Relaxed point defects in ZrAg2K2Te4 (C222)

Each is one defect in a periodic cell, named by the atoms that it adds and removes. Nearby atoms may have rearranged, and its site needn't be the most stable one. Unless it was free, the lattice is the bulk crystal's, which may come from another functional.

One interstitial H atom (Ag12HK12Te24Zr6, charge +1), loosely relaxed in r2SCAN+rVV10:
55
Lattice="0 0 -12.7819 9.5983 -7.2857 -6.3909 -9.5983 -7.2857 -6.3909" pbc="T T T"
Te 1.7 -13.132 -23.857
Te -1.552 -12.903 -20.735
K 1.579 -10.808 -20.712
Zr 0.003 -14.554 -19.147
Ag 6.423 -7.268 -19.128
Te 1.566 -12.881 -17.608
K -1.597 -10.906 -17.581
Te -4.776 -8.96 -17.626
Te 1.647 -8.904 -17.609
Te -1.64 -5.634 -17.616
Te 4.779 -5.599 -17.617
Ag -3.218 -7.288 -15.994
Ag 3.224 -7.254 -15.979
Ag 0.048 -14.524 -15.945
K 1.648 -10.792 -14.514
Te -1.675 -8.963 -14.36
Te 4.808 -8.915 -14.372
Te -4.807 -5.639 -14.385
K -1.611 -3.743 -14.422
K 4.805 -3.699 -14.379
Te 1.622 -5.683 -14.314
Te -1.434 -12.903 -14.195
Ag -0.008 -7.365 -12.776
Ag -6.424 -7.263 -12.79
Zr -3.238 -7.296 -12.802
Zr 3.209 -7.33 -12.778
Ag 6.417 -7.278 -12.774
Zr 0.024 -0.154 -12.747
H 0.552 -12.541 -12.23
Te 1.651 -9.055 -11.252
Te -1.638 -5.669 -11.25
K 4.915 -10.804 -11.176
Te -4.816 -8.908 -11.21
Te 4.756 -5.677 -11.196
K 1.6 -3.75 -11.155
K -4.818 -3.675 -11.198
Te -1.602 -1.74 -11.227
K -1.685 -10.795 -11.1
Ag 3.189 -7.365 -9.594
Ag -3.233 -7.258 -9.591
Ag -0.12 -0.103 -9.546
Te -1.65 -8.913 -7.963
Te 1.653 -5.659 -7.98
K -1.586 -3.673 -7.98
K 4.763 -3.63 -7.995
Te 4.814 -8.927 -7.931
Te -4.795 -5.616 -7.933
Te 1.542 -1.664 -7.935
Ag -6.38 -7.391 -6.505
Zr -3.211 -7.28 -6.391
Ag 0.004 -7.275 -6.403
Zr 3.227 -7.273 -6.392
K 1.584 -3.695 -4.803
Te -1.548 -1.606 -4.771
Te 1.54 -1.739 -1.598

One interstitial H atom (Ag12HK12Te24Zr6, charge -1), loosely relaxed in r2SCAN+rVV10:
55
Lattice="0 0 -12.7819 9.5983 -7.2857 -6.3909 -9.5983 -7.2857 -6.3909" pbc="T T T"
Te 1.655 -12.873 -23.876
Ag 0.002 -14.561 -22.424
K 1.608 -10.949 -20.776
Te -1.588 -12.937 -20.736
Ag -6.395 -7.341 -19.19
Zr -3.195 -7.293 -19.166
Ag 0.003 -7.296 -19.171
Zr 3.205 -7.293 -19.162
Ag 6.449 -7.292 -19.168
Te 1.573 -12.934 -17.641
K -1.604 -10.95 -17.561
Te 1.634 -8.969 -17.625
Te -4.745 -8.936 -17.582
Te 4.763 -5.659 -17.582
Te -1.626 -5.618 -17.63
Ag 3.203 -7.337 -15.976
Ag -3.189 -7.244 -15.976
Te -1.702 -12.876 -14.421
K 1.577 -10.964 -14.36
Te -1.639 -8.929 -14.36
Te 1.63 -5.693 -14.359
K 4.742 -3.612 -14.386
Te 4.752 -8.98 -14.317
Te -4.743 -5.612 -14.314
K -1.593 -3.574 -14.342
Te 1.53 -1.789 -14.319
H 1.262 -13.428 -14.057
Zr 0.101 -14.358 -12.882
Ag -6.393 -7.306 -12.802
Zr -3.191 -7.294 -12.777
Ag -0.004 -7.308 -12.773
Zr 3.188 -7.308 -12.775
Ag 6.383 -7.293 -12.78
K -1.588 -10.953 -11.185
Te -4.755 -8.966 -11.236
Te 1.63 -8.932 -11.189
Te -1.627 -5.657 -11.207
Te 4.74 -5.611 -11.248
K -4.724 -3.585 -11.168
K 1.564 -3.588 -11.208
Te -1.534 -1.664 -11.243
Ag -3.194 -7.319 -9.587
Ag 3.201 -7.253 -9.58
Te 4.765 -8.924 -7.959
Te -4.753 -5.661 -7.96
K 4.793 -3.656 -8.006
K -1.615 -3.593 -8.046
Te 1.552 -1.661 -7.964
Te -1.636 -8.964 -7.938
Te 1.638 -5.621 -7.924
Zr -0.009 -0.009 -6.4
K -4.806 -3.656 -4.777
K 1.608 -3.612 -4.757
Te -1.578 -1.657 -4.835
Ag 0.022 -0.023 -3.204

One interstitial H atom (Ag12HK12Te24Zr6, atomic moments summing to 0.6 μB), relaxed in r2SCAN+rVV10:
55
Lattice="0 0 -12.7819 9.5983 -7.2857 -6.3909 -9.5983 -7.2857 -6.3909" pbc="T T T"
Te 1.55 -12.87 -23.798
Te -1.57 -12.92 -20.711
K 1.593 -10.913 -20.728
Ag -0.004 -7.299 -19.157
Ag 6.452 -7.302 -19.176
Te -4.903 -8.835 -17.704
Te 1.553 -12.959 -17.568
K -1.603 -10.918 -17.562
K 4.83 -10.89 -17.594
Te 1.65 -8.941 -17.603
Te -1.653 -5.639 -17.616
Te 4.792 -5.64 -17.628
Ag -3.269 -7.291 -16.017
Ag 3.217 -7.271 -15.986
Ag 9.546 -7.323 -15.962
Te -1.541 -12.921 -14.355
K 1.619 -10.959 -14.352
Te -1.665 -8.936 -14.399
Te 1.616 -5.639 -14.37
K -1.657 -3.639 -14.389
K 4.794 -3.642 -14.415
Te 4.762 -8.913 -14.334
Te -4.784 -5.628 -14.34
Te 1.509 -1.833 -14.322
Zr 0.101 -14.478 -12.783
Ag -6.413 -7.286 -12.778
Zr -3.215 -7.299 -12.806
Ag -0.014 -7.302 -12.825
Zr 3.19 -7.26 -12.783
Ag 6.383 -7.263 -12.759
Te -1.51 -1.679 -11.266
K -1.588 -10.914 -11.182
K 4.78 -10.918 -11.17
Te -4.773 -8.957 -11.24
Te 1.626 -8.906 -11.221
Te -1.637 -5.658 -11.249
Te 4.746 -5.578 -11.23
K 1.57 -3.671 -11.147
Ag -3.18 -7.327 -9.62
Ag 3.194 -7.246 -9.59
Te 4.773 -8.912 -7.976
Te -4.673 -5.561 -8.036
K -1.585 -3.595 -8.025
K 4.79 -3.648 -8.012
Te -1.645 -8.951 -7.94
Te 1.624 -5.631 -7.93
Te 1.553 -1.665 -7.936
H -7.932 -6.459 -7.409
Ag -6.429 -7.104 -6.536
Zr -3.212 -7.257 -6.427
Zr 3.21 -7.285 -6.392
Zr -0.013 -0.014 -6.371
K 1.596 -3.648 -4.798
Te -1.604 -1.675 -4.841
Ag -0.003 -0.101 -3.182
